Relaxed structures: P-6m2 MoP(10-11) on P63/mmc Ru(10-11)

3 cells of MoP(10-11) on 3 of Ru(10-11), with [01-1-1] along [1-10-1]; the film is strained by +0.4% and −4.4% in the plane and +1.3% along its normal. The learned potential PET-MAD placed the film on the substrate, for up to three pairs of terminations. DFT then relaxed up to 6 Å on each side of the interface, with the rest of the substrate held and the rest of the film rigid, and the same atoms of each slab alone.

The interface (18 Mo, 18 P and 36 Ru atoms), relaxed in r2SCAN+rVV10:
72
Lattice="-4.0487 -4.8653 0 4.0487 -4.8653 0 0 0 38.4" pbc="T T F"
Ru -2.7 -5.038 7.512
Ru -0.001 -5.038 7.512
Ru 2.698 -5.038 7.512
Ru -1.35 -7.259 7.796
Ru 1.35 -7.259 7.796
Ru 0 -2.393 7.796
Ru -0.002 -8.813 9.468
Ru -1.352 -3.947 9.468
Ru 1.348 -3.947 9.468
Ru -2.7 -6.187 9.772
Ru 0 -6.187 9.772
Ru 2.699 -6.187 9.772
Ru -1.35 -7.674 11.522
Ru 1.349 -7.674 11.522
Ru -0.001 -2.808 11.522
Ru -1.35 -5.054 11.858
Ru 1.349 -5.054 11.858
Ru -0.001 -0.188 11.858
Ru -1.351 -1.691 13.541
Ru 0.003 -6.547 13.565
Ru 1.353 -1.682 13.568
Ru -2.695 -3.924 13.895
Ru -0.002 -3.925 13.893
Ru 2.699 -3.944 13.893
Ru -1.355 -5.457 15.631
Ru 1.34 -5.387 15.595
Ru 0.006 -0.522 15.59
Ru -1.314 -2.822 15.895
Ru -0.001 -7.673 15.993
Ru 1.349 -2.8 15.98
Ru -2.681 -4.315 17.557
Ru -0.016 -4.346 17.656
Ru 2.713 -4.286 17.75
Ru 1.432 -6.592 17.852
Ru -0.036 -1.696 17.917
Ru -1.396 -6.564 18.156
P -1.03 -4.831 19.916
P -0.961 -8.153 20.032
Mo -3.351 -4.956 19.963
Mo 0.777 -3.267 19.952
Mo 0.675 -6.454 20.083
P -1.03 -1.699 20.084
Mo -1.61 -6.526 22.038
Mo 2.442 -4.926 22.009
Mo -1.611 -3.273 21.979
P -3.319 -4.907 22.383
P 0.731 -3.294 22.375
P 0.72 -6.534 22.462
Mo 0.125 -8.166 24.144
Mo 0.121 -4.902 24.145
Mo 0.114 -1.667 24.133
P -1.603 -6.534 24.484
P 2.447 -4.914 24.492
P -1.601 -3.286 24.49
Mo 1.871 -6.533 26.247
Mo -2.178 -4.912 26.247
Mo 1.871 -3.29 26.247
P 0.147 -8.154 26.617
P 0.147 -4.91 26.617
P 0.147 -1.667 26.617
Mo -0.443 -6.533 28.354
Mo 3.605 -4.911 28.354
Mo -0.443 -3.29 28.354
P 1.874 -6.532 28.738
P -2.175 -4.91 28.738
P 1.874 -3.289 28.738
Mo 1.242 -8.154 30.374
Mo 1.242 -4.91 30.374
Mo 1.242 -1.667 30.374
P -0.472 -6.533 30.918
P 3.577 -4.912 30.918
P -0.472 -3.29 30.918

The strained slab of P-6m2 MoP(10-11) alone (18 Mo and 18 P atoms), relaxed in r2SCAN+rVV10:
36
Lattice="-4.0487 -4.8653 0 4.0487 -4.8653 0 0 0 24" pbc="T T F"
P -0.925 -8.173 6.628
Mo 0.762 -6.551 6.565
Mo -3.287 -4.93 6.564
P -0.925 -4.93 6.628
Mo 0.762 -3.308 6.564
P -0.925 -1.686 6.628
Mo -1.602 -6.552 8.561
Mo 2.447 -4.93 8.561
Mo -1.602 -3.308 8.561
P 0.733 -6.552 8.906
P -3.316 -4.93 8.906
P 0.733 -3.308 8.906
Mo 0.124 -8.173 10.663
Mo 0.124 -4.93 10.663
Mo 0.124 -1.686 10.663
P -1.6 -6.552 11.016
P 2.449 -4.93 11.016
P -1.6 -3.308 11.016
Mo 1.864 -6.552 12.772
Mo -2.185 -4.93 12.772
Mo 1.864 -3.308 12.772
P 0.14 -8.172 13.142
P 0.14 -4.929 13.142
P 0.14 -1.685 13.142
Mo -0.451 -6.551 14.879
Mo 3.598 -4.93 14.879
Mo -0.451 -3.308 14.879
P 1.867 -6.55 15.262
P -2.182 -4.928 15.262
P 1.867 -3.307 15.262
Mo 1.235 -8.172 16.898
Mo 1.235 -4.929 16.898
Mo 1.235 -1.685 16.898
P -0.479 -6.551 17.443
P 3.57 -4.93 17.443
P -0.479 -3.308 17.443
